Relaxed structures from a DFT study of Si on As's site at the As core of the Frank partial of vacancy type in GaAs (F-43m)

They can include metastable forms and reference structures, such as a clean host or a free molecule. Learned potentials proposed many of the starting structures, and made any amorphous part.

The defect in the dipole's cell (As307Ga308Si, charge -1), relaxed in r2SCAN:
616
Lattice="21.3215 -21.2769 -1.8854 20.0624 21.2769 1.9412 0 0 16.0337" pbc="T T T"
Ga 26.298 -11.047 0.029
As 26.297 -8.586 0.033
Ga 28.544 -7.614 0.008
As 33.071 -7.452 0.033
Ga 7.864 -6.637 0.043
As 28.514 -5.205 0.023
Ga 24.012 -4.544 0.042
As 7.914 -4.17 0.031
Ga 30.557 -3.879 0.035
Ga 10.278 -3.609 -0.034
Ga 3.351 -2.957 0.029
As 24.104 -2.11 0.039
Ga 29.543 -1.698 0.038
Ga 26.365 -1.223 0.023
As 3.492 -0.474 0.041
As 37.708 -0.354 0.049
As 19.103 -18.342 0.091
Ga 21.491 -17.58 0.093
As 21.586 -15.117 0.072
Ga 23.947 -14.342 0.059
Ga 16.947 -14.1 0.077
As 23.975 -11.877 0.05
As 17.003 -11.635 0.07
Ga 19.35 -10.948 0.065
Ga 12.43 -10.4 0.077
As 19.382 -8.498 0.062
As 12.447 -7.946 0.089
Ga 21.705 -7.754 0.053
Ga 14.816 -7.389 0.058
Ga 35.273 -6.262 0.052
As 21.711 -5.309 0.053
As 14.849 -4.96 0.06
Ga 17.193 -4.325 0.066
As 35.279 -3.733 0.05
Ga 37.637 -2.851 0.055
As 17.247 -1.907 0.087
Ga 19.56 -1.17 0.067
Ga 12.707 -0.594 0.094
Ga 14.952 2.132 0.212
As 12.602 1.729 0.867
Ga 9.513 7.563 1.785
As 7.386 6.167 1.935
As 14.101 7.644 1.921
As 9.542 10.028 1.876
As 16.308 11.027 1.95
Ga 11.688 11.334 1.914
Ga 27.479 -14.305 2.026
As 27.484 -11.796 2.038
Ga 29.698 -10.626 2.016
As 29.765 -8.159 2.032
Ga 25.157 -7.77 2.04
Ga 31.895 -6.784 2.041
As 25.154 -5.317 2.042
Ga 27.412 -4.385 2.027
As 31.89 -4.271 2.041
As 4.501 -3.838 2.032
Ga 6.89 -3.167 2.035
Ga 34.054 -2.934 2.047
As 27.728 -1.953 2.031
Ga 22.996 -1.248 2.048
As 7.164 -0.662 2.024
As 34.065 -0.303 2.041
Ga 4.81 0.315 2.021
Ga 31.874 0.995 2.03
As 22.989 1.179 2.044
Ga 25.295 1.955 2.032
As 4.966 2.814 2.009
As 32.155 3.479 2.021
Ga 7.387 3.578 2.014
Ga 34.54 4.033 2.024
As 25.3 4.362 2.023
As 18.534 4.525 2.043
Ga 27.644 4.929 2.02
Ga 20.819 5.302 2.026
As 34.651 6.52 2.013
As 27.724 7.362 2.004
As 20.844 7.742 1.992
Ga 30.102 7.867 2.007
Ga 23.156 8.48 1.996
Ga 16.327 8.582 1.962
As 30.124 10.323 1.999
As 23.186 10.924 1.982
Ga 25.525 11.606 1.988
Ga 18.609 11.866 1.964
As 25.562 14.052 1.977
As 18.636 14.323 1.955
Ga 20.974 15.104 1.966
As 21.042 17.564 1.958
As 22.676 -18.408 2.102
Ga 17.936 -17.489 2.094
As 25.127 -15.151 2.065
As 18.064 -15.011 2.081
Ga 20.427 -14.278 2.077
As 20.483 -11.814 2.068
As 13.548 -11.334 2.071
Ga 22.821 -11.047 2.056
Ga 15.901 -10.715 2.074
As 22.845 -8.588 2.054
As 15.925 -8.265 2.074
As 8.959 -7.565 2.054
Ga 18.272 -7.62 2.067
Ga 11.308 -6.958 2.063
As 18.296 -5.184 2.071
As 11.325 -4.477 2.068
Ga 20.61 -4.452 2.06
Ga 13.736 -4.114 2.066
As 20.69 -2.016 2.061
As 13.71 -1.725 2.073
Ga 16.082 -1.069 2.078
Ga 38.949 0.455 2.051
As 16.253 1.321 2.087
Ga 18.518 2.096 2.06
Ga 13.888 5.239 2.119
Si 11.543 4.767 2.561
As 12.736 1.505 3.389
As 10.865 6.853 3.667
Ga 12.885 8.27 3.892
As 12.893 10.708 3.924
As 15.147 14.249 3.944
As 17.501 17.598 3.948
As 19.966 20.876 3.948
Ga 26.286 -11.047 4.043
As 26.288 -8.584 4.046
As 12.449 -7.934 4.044
Ga 28.52 -7.582 4.028
As 33.075 -7.468 4.044
As 28.5 -5.183 4.038
Ga 24.016 -4.547 4.049
Ga 30.555 -3.877 4.042
As 35.279 -3.736 4.05
Ga 3.351 -2.96 4.028
Ga 29.541 -1.696 4.02
Ga 26.368 -1.228 4.046
As 3.497 -0.478 4
Ga 1.16 0.396 3.996
As 30.534 0.502 4.039
Ga 35.358 0.517 4.037
As 26.398 1.152 4.046
Ga 21.858 2.019 4.049
Ga 15.031 2.125 4.018
As 35.615 3.05 4.032
Ga 3.749 3.647 3.993
As 28.735 4.12 4.043
As 21.913 4.453 4.037
Ga 31.122 4.482 4.038
Ga 24.218 5.193 4.043
Ga 17.416 5.344 4.044
As 31.21 6.94 4.017
Ga 33.575 7.484 4.02
As 24.271 7.623 4.001
As 17.437 7.779 3.984
Ga 26.609 8.277 3.987
Ga 19.729 8.584 3.998
As 26.641 10.711 3.986
As 19.747 11.033 3.975
Ga 29.015 11.253 4
Ga 15.127 11.768 3.951
Ga 22.071 11.796 3.983
As 22.118 14.252 3.972
Ga 24.47 14.968 3.983
Ga 17.463 15.128 3.956
Ga 19.869 18.399 3.957
As 19.104 -18.343 4.102
Ga 21.493 -17.584 4.106
As 21.585 -15.12 4.084
Ga 23.945 -14.346 4.072
Ga 16.946 -14.105 4.083
As 23.967 -11.879 4.063
As 17.003 -11.64 4.075
Ga 19.35 -10.95 4.072
Ga 12.437 -10.388 4.06
As 19.383 -8.499 4.069
Ga 21.707 -7.756 4.06
Ga 14.815 -7.369 4.085
Ga 7.858 -6.634 4.059
Ga 35.274 -6.265 4.057
As 21.714 -5.311 4.061
As 14.84 -4.934 4.094
Ga 17.189 -4.321 4.076
As 7.901 -4.164 4.063
Ga 37.636 -2.85 4.063
As 24.105 -2.112 4.053
As 17.246 -1.902 4.065
Ga 19.558 -1.164 4.056
Ga 12.716 -0.777 4.128
As 37.707 -0.353 4.053
Ga 8.236 0.114 4.148
As 19.561 1.266 4.09
As 8.555 2.6 4.05
As 15.157 4.518 4.061
Ga 10.269 -3.634 4.176
Ga 11.03 3.161 4.208
As 10.353 -1.218 4.811
Ga 28.612 1.829 4.8
Ga 9.582 7.331 5.755
As 9.598 9.88 5.842
As 7.362 6.143 5.899
As 13.988 7.515 5.929
Ga 11.684 11.307 5.923
Ga 27.506 -14.319 6.043
As 27.494 -11.808 6.038
Ga 29.721 -10.664 5.959
As 29.775 -8.185 6.008
Ga 31.892 -6.782 6.039
Ga 27.411 -4.376 6.047
As 31.889 -4.266 6.047
As 4.467 -3.851 6.041
As 27.747 -1.948 6.046
As 34.125 -0.334 6.049
Ga 4.663 0.337 6.03
Ga 31.933 0.874 6.04
Ga 25.221 1.914 6.04
As 4.947 2.818 6
As 32.152 3.415 6.03
Ga 7.376 3.59 6.009
Ga 34.525 4.024 6.035
As 25.341 4.343 6.029
Ga 27.669 5.063 6.025
Ga 20.803 5.291 6.042
As 34.649 6.512 6.026
As 27.71 7.46 6.012
As 20.857 7.734 5.998
Ga 30.105 7.886 6.015
Ga 16.239 8.507 5.976
Ga 23.166 8.481 6.003
As 30.132 10.339 6.007
As 23.188 10.923 5.989
As 16.28 10.975 5.961
Ga 25.531 11.586 5.996
Ga 18.587 11.84 5.974
As 25.561 14.039 5.99
As 18.625 14.304 5.963
Ga 20.966 15.095 5.972
As 21.04 17.557 5.962
As 22.688 -18.406 6.115
Ga 17.933 -17.488 6.102
As 25.142 -15.15 6.075
As 18.061 -15.009 6.09
Ga 20.424 -14.277 6.086
As 20.481 -11.813 6.077
As 13.538 -11.313 6.077
Ga 22.818 -11.045 6.067
Ga 15.899 -10.728 6.079
As 22.844 -8.586 6.064
As 15.926 -8.284 6.077
Ga 25.154 -7.766 6.052
As 8.973 -7.572 6.061
Ga 18.27 -7.625 6.075
Ga 11.358 -7.088 6.077
As 25.154 -5.313 6.054
As 18.292 -5.191 6.076
As 11.411 -4.662 6.082
Ga 20.606 -4.459 6.065
Ga 13.747 -4.008 6.1
Ga 6.835 -3.168 6.064
Ga 34.069 -2.95 6.054
As 20.661 -2.024 6.067
As 13.855 -1.567 6.138
Ga 22.972 -1.259 6.055
Ga 16.203 -1.025 6.085
As 6.919 -0.643 6.085
Ga 38.957 0.453 6.059
As 22.943 1.168 6.051
As 16.053 1.376 6.125
Ga 18.384 2.111 6.078
As 18.505 4.537 6.067
Ga 13.888 5.055 6.06
As 12.105 3.397 6.377
As 10.382 -1.185 7.337
Ga 28.612 1.831 7.273
As 10.705 6.862 7.833
Ga 12.834 8.193 7.929
As 12.875 10.66 7.934
Ga 26.296 -11.047 8.047
Ga 28.541 -7.611 8.026
As 33.071 -7.456 8.049
As 28.512 -5.203 8.041
As 7.916 -4.17 8.048
Ga 10.279 -3.612 7.983
Ga 3.351 -2.956 8.046
Ga 26.365 -1.223 8.039
Ga 8.332 0.213 7.96
Ga 1.158 0.398 8.035
As 30.532 0.503 8.039
As 26.399 1.157 8.034
As 8.584 2.818 8.041
As 35.615 3.047 8.039
Ga 3.768 3.649 8.004
As 28.734 4.126 8.012
As 21.92 4.45 8.04
Ga 31.123 4.483 8.018
Ga 24.223 5.192 8.016
As 31.211 6.941 8.018
Ga 33.571 7.498 8.024
As 24.269 7.622 8.013
As 17.445 7.779 7.978
Ga 26.608 8.274 8.033
Ga 19.737 8.581 7.991
As 26.638 10.707 8.012
As 19.747 11.03 7.98
Ga 29.01 11.25 8.01
Ga 15.109 11.752 7.955
Ga 22.07 11.791 7.99
As 15.141 14.241 7.951
As 22.109 14.246 7.98
Ga 24.458 14.958 7.987
Ga 17.46 15.125 7.963
As 17.502 17.599 7.955
Ga 19.875 18.401 7.965
As 19.99 20.879 7.956
As 19.102 -18.342 8.107
Ga 21.49 -17.58 8.11
As 21.586 -15.117 8.09
Ga 23.948 -14.341 8.078
Ga 16.947 -14.1 8.094
As 23.973 -11.876 8.068
As 17.003 -11.635 8.087
Ga 19.35 -10.948 8.082
Ga 12.43 -10.4 8.094
As 26.296 -8.586 8.051
As 19.382 -8.498 8.079
As 12.447 -7.946 8.106
Ga 21.705 -7.755 8.07
Ga 14.816 -7.387 8.076
Ga 7.865 -6.638 8.06
Ga 35.273 -6.264 8.068
As 21.711 -5.309 8.07
As 14.848 -4.956 8.078
Ga 24.012 -4.545 8.058
Ga 17.193 -4.323 8.083
Ga 30.556 -3.879 8.052
As 35.279 -3.735 8.066
Ga 37.637 -2.852 8.072
As 24.104 -2.11 8.056
As 17.245 -1.905 8.104
Ga 29.543 -1.697 8.055
Ga 19.559 -1.17 8.085
Ga 12.703 -0.587 8.105
As 3.493 -0.472 8.059
As 37.707 -0.354 8.065
Ga 35.358 0.515 8.061
As 19.566 1.26 8.052
Ga 21.862 2.016 8.056
Ga 10.749 4.354 8.145
As 15.107 4.525 8.112
Ga 17.383 5.347 8.078
Ga 14.956 2.123 8.226
As 12.601 1.745 8.874
Ga 9.482 7.565 9.8
As 14.091 7.655 9.94
As 9.535 10.027 9.894
Ga 11.688 11.329 9.928
Ga 29.693 -10.623 10.035
As 29.764 -8.157 10.048
Ga 27.411 -4.383 10.044
As 4.504 -3.835 10.048
Ga 6.894 -3.164 10.05
As 27.728 -1.952 10.048
As 7.171 -0.653 10.038
Ga 4.811 0.317 10.037
Ga 31.874 0.995 10.047
Ga 25.296 1.955 10.049
As 4.966 2.817 10.027
As 32.155 3.479 10.038
Ga 7.379 3.599 10.033
Ga 34.54 4.034 10.04
As 25.3 4.362 10.039
Ga 27.645 4.929 10.037
Ga 20.821 5.302 10.043
As 7.365 6.178 9.955
As 34.652 6.521 10.029
As 27.724 7.362 10.021
As 20.844 7.742 10.008
Ga 30.102 7.867 10.024
Ga 23.157 8.48 10.013
Ga 16.336 8.579 9.978
As 30.125 10.323 10.015
As 23.187 10.924 9.998
As 16.306 11.024 9.966
Ga 25.526 11.606 10.005
Ga 18.61 11.863 9.98
As 25.562 14.053 9.994
As 18.635 14.321 9.971
Ga 20.974 15.103 9.982
As 21.042 17.563 9.975
As 22.675 -18.407 10.118
Ga 17.936 -17.49 10.111
As 25.125 -15.15 10.086
As 18.064 -15.011 10.098
Ga 20.427 -14.278 10.095
Ga 27.475 -14.3 10.061
As 20.482 -11.814 10.085
As 27.481 -11.794 10.059
As 13.548 -11.333 10.087
Ga 22.821 -11.047 10.075
Ga 15.901 -10.714 10.091
As 22.845 -8.588 10.071
As 15.925 -8.265 10.091
Ga 25.156 -7.769 10.058
As 8.96 -7.566 10.071
Ga 18.272 -7.62 10.084
Ga 11.309 -6.959 10.08
Ga 31.895 -6.783 10.056
As 25.154 -5.317 10.059
As 18.296 -5.184 10.087
As 11.325 -4.477 10.086
Ga 20.61 -4.453 10.076
As 31.89 -4.271 10.056
Ga 13.734 -4.106 10.083
Ga 34.054 -2.934 10.063
As 20.69 -2.016 10.078
As 13.704 -1.713 10.091
Ga 22.996 -1.248 10.065
Ga 16.081 -1.069 10.097
As 34.065 -0.303 10.057
Ga 38.948 0.455 10.068
As 22.99 1.179 10.061
As 16.251 1.321 10.109
Ga 18.518 2.094 10.078
As 18.534 4.524 10.061
Ga 13.992 5.26 10.143
As 11.566 4.747 10.551
As 12.74 1.501 11.405
As 10.851 6.886 11.683
Ga 12.902 8.277 11.927
As 12.892 10.712 11.941
Ga 28.519 -7.581 12.045
Ga 3.351 -2.96 12.044
Ga 29.542 -1.696 12.037
As 3.497 -0.477 12.015
Ga 1.16 0.396 12.011
Ga 15.032 2.116 12.047
As 35.615 3.05 12.049
Ga 3.747 3.648 12.013
As 31.211 6.94 12.034
Ga 33.575 7.484 12.036
As 24.271 7.623 12.017
As 17.438 7.779 12.003
Ga 26.61 8.277 12.004
Ga 19.732 8.584 12.014
As 26.642 10.711 12.003
As 19.748 11.033 11.992
Ga 29.016 11.252 12.016
Ga 15.13 11.769 11.97
Ga 22.073 11.796 11.999
As 15.148 14.249 11.96
As 22.119 14.253 11.989
Ga 24.472 14.969 11.999
Ga 17.464 15.128 11.973
As 17.5 17.598 11.965
Ga 19.869 18.399 11.974
As 19.965 20.876 11.965
As 19.104 -18.343 12.119
Ga 21.493 -17.584 12.124
As 21.584 -15.12 12.102
Ga 23.945 -14.346 12.094
Ga 16.945 -14.106 12.099
As 23.967 -11.879 12.081
As 17.003 -11.641 12.092
Ga 26.285 -11.046 12.065
Ga 19.35 -10.95 12.09
Ga 12.437 -10.388 12.076
As 26.288 -8.584 12.064
As 19.383 -8.5 12.086
As 12.449 -7.935 12.061
Ga 21.707 -7.756 12.077
As 33.075 -7.465 12.058
Ga 14.814 -7.367 12.1
Ga 7.858 -6.635 12.075
Ga 35.274 -6.264 12.074
As 21.714 -5.311 12.078
As 28.5 -5.182 12.055
As 14.84 -4.932 12.109
Ga 24.016 -4.546 12.066
Ga 17.19 -4.321 12.092
As 7.9 -4.165 12.078
Ga 30.555 -3.876 12.058
As 35.279 -3.735 12.066
Ga 37.636 -2.85 12.079
As 24.105 -2.112 12.07
As 17.245 -1.903 12.082
Ga 19.558 -1.165 12.072
Ga 26.368 -1.228 12.064
As 37.707 -0.352 12.07
As 30.534 0.502 12.056
Ga 35.358 0.517 12.053
As 26.398 1.153 12.063
As 19.561 1.265 12.107
Ga 21.859 2.019 12.065
As 8.553 2.611 12.063
As 28.735 4.12 12.06
As 15.159 4.509 12.112
As 21.914 4.453 12.054
Ga 31.122 4.482 12.055
Ga 24.219 5.193 12.059
Ga 17.423 5.344 12.064
Ga 10.269 -3.639 12.194
Ga 12.707 -0.778 12.156
Ga 8.245 0.112 12.165
Ga 11.031 3.1 12.28
As 10.35 -1.223 12.835
Ga 28.613 1.829 12.817
Ga 9.583 7.322 13.828
As 7.365 6.136 13.925
As 9.602 9.879 13.851
Ga 11.686 11.311 13.944
Ga 29.725 -10.668 13.978
As 29.777 -8.187 14.022
Ga 4.662 0.336 14.045
As 4.947 2.817 14.014
As 32.152 3.415 14.047
Ga 7.379 3.581 14.047
As 25.341 4.343 14.046
Ga 27.67 5.063 14.042
As 34.649 6.512 14.043
As 13.997 7.53 13.961
As 27.71 7.46 14.029
As 20.857 7.734 14.015
Ga 30.105 7.886 14.032
Ga 16.248 8.514 13.998
Ga 23.166 8.481 14.019
As 30.132 10.339 14.024
As 23.188 10.923 14.006
As 16.283 10.98 13.98
Ga 25.531 11.586 14.013
Ga 18.589 11.842 13.992
As 25.561 14.039 14.006
As 18.626 14.306 13.98
Ga 20.967 15.096 13.989
As 21.04 17.558 13.979
As 22.688 -18.407 14.131
Ga 17.933 -17.489 14.119
As 25.145 -15.152 14.093
As 18.061 -15.009 14.107
Ga 20.423 -14.277 14.103
Ga 27.512 -14.324 14.071
As 20.48 -11.813 14.095
As 27.498 -11.811 14.055
As 13.537 -11.313 14.094
Ga 22.818 -11.045 14.085
Ga 15.899 -10.728 14.095
As 22.844 -8.585 14.082
As 15.926 -8.284 14.092
Ga 25.155 -7.765 14.07
As 8.973 -7.572 14.078
Ga 18.27 -7.626 14.091
Ga 11.358 -7.088 14.094
Ga 31.893 -6.782 14.056
As 25.155 -5.313 14.071
As 18.292 -5.192 14.093
As 11.411 -4.663 14.101
Ga 20.606 -4.459 14.082
Ga 27.412 -4.377 14.064
As 31.89 -4.266 14.063
Ga 13.746 -4.01 14.117
As 4.466 -3.853 14.057
Ga 6.833 -3.17 14.078
Ga 34.07 -2.95 14.071
As 20.662 -2.025 14.084
As 27.747 -1.948 14.063
Ga 22.973 -1.259 14.072
Ga 16.204 -1.028 14.104
As 6.916 -0.647 14.095
As 34.125 -0.334 14.066
Ga 38.958 0.453 14.076
Ga 31.933 0.874 14.057
As 22.944 1.168 14.067
As 16.056 1.373 14.15
Ga 25.221 1.914 14.057
Ga 18.386 2.111 14.095
Ga 34.525 4.024 14.052
As 18.505 4.537 14.088
Ga 13.888 5.075 14.108
Ga 20.804 5.291 14.058
As 13.856 -1.569 14.159
As 12.079 3.454 14.423
Ga 28.613 1.831 15.29
As 10.376 -1.182 15.361
As 10.752 6.856 15.863
Ga 8.31 0.213 15.978
Ga 3.77 3.647 16.022
As 28.734 4.126 16.029
Ga 31.123 4.483 16.035
Ga 24.223 5.192 16.032
As 31.21 6.941 16.035
Ga 33.571 7.498 16.041
As 24.269 7.622 16.03
As 17.447 7.78 15.999
Ga 12.836 8.218 15.962
Ga 26.607 8.274 16.05
Ga 19.737 8.582 16.008
As 12.881 10.677 15.953
As 26.638 10.707 16.029
As 19.748 11.03 15.997
Ga 29.01 11.25 16.027
Ga 15.112 11.762 15.975
Ga 22.07 11.791 16.007
As 15.143 14.248 15.968
As 22.109 14.246 15.997
Ga 24.457 14.957 16.004
Ga 17.462 15.129 15.98
As 17.503 17.601 15.972
Ga 19.876 18.403 15.981
As 19.991 20.88 15.973
Ga 1.159 0.398 16.051
As 30.533 0.502 16.055
Ga 35.359 0.515 16.078
As 26.399 1.157 16.051
As 19.567 1.26 16.069
Ga 21.863 2.016 16.072
As 8.587 2.784 16.055
As 35.615 3.047 16.056
As 21.92 4.451 16.057
Ga 17.376 5.347 16.096
As 15.104 4.535 16.151
Ga 10.78 4.314 16.31
